Relaxed structures from a DFT study of gaseous InCl3(OMe2); name: trichloro(dimethyl ether)indium

They can include metastable forms and fragments. An ion may have rearranged or come apart. Learned potentials proposed many of the starting structures.

The neutral form of InCl3(OMe2) (2 C, 3 Cl, 6 H, 1 In and 1 O atoms, singlet), relaxed in ωB97X-D3(BJ):
13
pbc="F F F"
In -1.139 -1.238 -0.989
Cl 0.829 -2.431 -1.277
Cl -1.896 0.002 -2.783
Cl -2.63 -2.033 0.584
C 0.285 0.017 1.494
O -0.2 0.407 0.2
C 0.728 1.226 -0.53
H 0.489 0.92 2.089
H 1.2 -0.588 1.389
H -0.507 -0.575 1.97
H 0.247 1.487 -1.481
H 1.659 0.668 -0.716
H 0.935 2.138 0.049

The cation of InCl3(OMe2) (2 C, 3 Cl, 6 H, 1 In and 1 O atoms, charge +1, doublet), relaxed in ωB97X-D3(BJ):
13
pbc="F F F"
In 1.211 0.621 1.35
Cl -0.178 0.391 3.285
Cl 0.108 2.669 1.914
Cl 3.335 0.078 0.869
C 0.511 -0.84 -1.365
O -0.023 -0.149 -0.202
C -1.464 0.028 -0.233
H 0.057 -1.84 -1.419
H 1.597 -0.921 -1.232
H 0.277 -0.254 -2.265
H -1.758 0.54 0.691
H -1.73 0.638 -1.108
H -1.941 -0.961 -0.286

The anion of InCl3(OMe2) (2 C, 3 Cl, 6 H, 1 In and 1 O atoms, charge -1, doublet), relaxed in ωB97X-D3(BJ):
13
pbc="F F F"
In -1.314 -1.493 -1.208
Cl 1.078 -2.265 -1.121
Cl -1.883 0.435 -2.679
Cl -2.68 -1.721 0.861
C 0.275 -0.05 1.432
O -0.219 0.35 0.164
C 0.719 1.148 -0.541
H 0.485 0.842 2.052
H 1.194 -0.651 1.317
H -0.506 -0.658 1.906
H 0.26 1.413 -1.501
H 1.651 0.584 -0.718
H 0.94 2.067 0.036

The neutral form of InCl2(OMe2) (2 C, 2 Cl, 6 H, 1 In and 1 O atoms, doublet), relaxed in ωB97X-D3(BJ):
12
pbc="F F F"
In -1.692 1.285 0.777
Cl -2.334 -0.911 1.406
Cl -2.48 1.96 -1.344
C 0.268 -0.306 -1.193
O 0.356 0.486 0
C 1.141 -0.15 1.011
H 1.273 -0.47 -1.589
H -0.331 0.257 -1.905
H -0.214 -1.262 -0.969
H 0.689 -1.102 1.3
H 1.168 0.52 1.87
H 2.156 -0.307 0.637

The cation of InCl2(OMe2) (2 C, 2 Cl, 6 H, 1 In and 1 O atoms, charge +1, singlet), relaxed in ωB97X-D3(BJ):
12
pbc="F F F"
In -1.476 -1.529 0.038
Cl -0.373 -3.433 -0.354
Cl -3.407 -0.481 0.449
C 1.417 -0.252 -0.23
O 0.004 0.004 0
C -0.296 1.413 0.202
H 1.978 0.087 0.642
H 1.54 -1.323 -0.37
H 1.726 0.288 -1.126
H -1.368 1.502 0.366
H 0.254 1.763 1.076
H 0.001 1.963 -0.692

The anion of InCl2(OMe2) (2 C, 2 Cl, 6 H, 1 In and 1 O atoms, charge -1, singlet), relaxed in ωB97X-D3(BJ):
12
pbc="F F F"
In 1.208 1.035 2.058
Cl 2.184 -1.205 1.194
Cl -0.775 0.063 3.359
C 0.496 0.659 -1.311
O -0.382 0.647 -0.206
C -1.093 -0.577 -0.106
H 1.035 1.608 -1.286
H 1.217 -0.163 -1.243
H -0.068 0.586 -2.253
H -1.738 -0.711 -0.987
H -0.394 -1.416 -0.022
H -1.69 -0.525 0.803
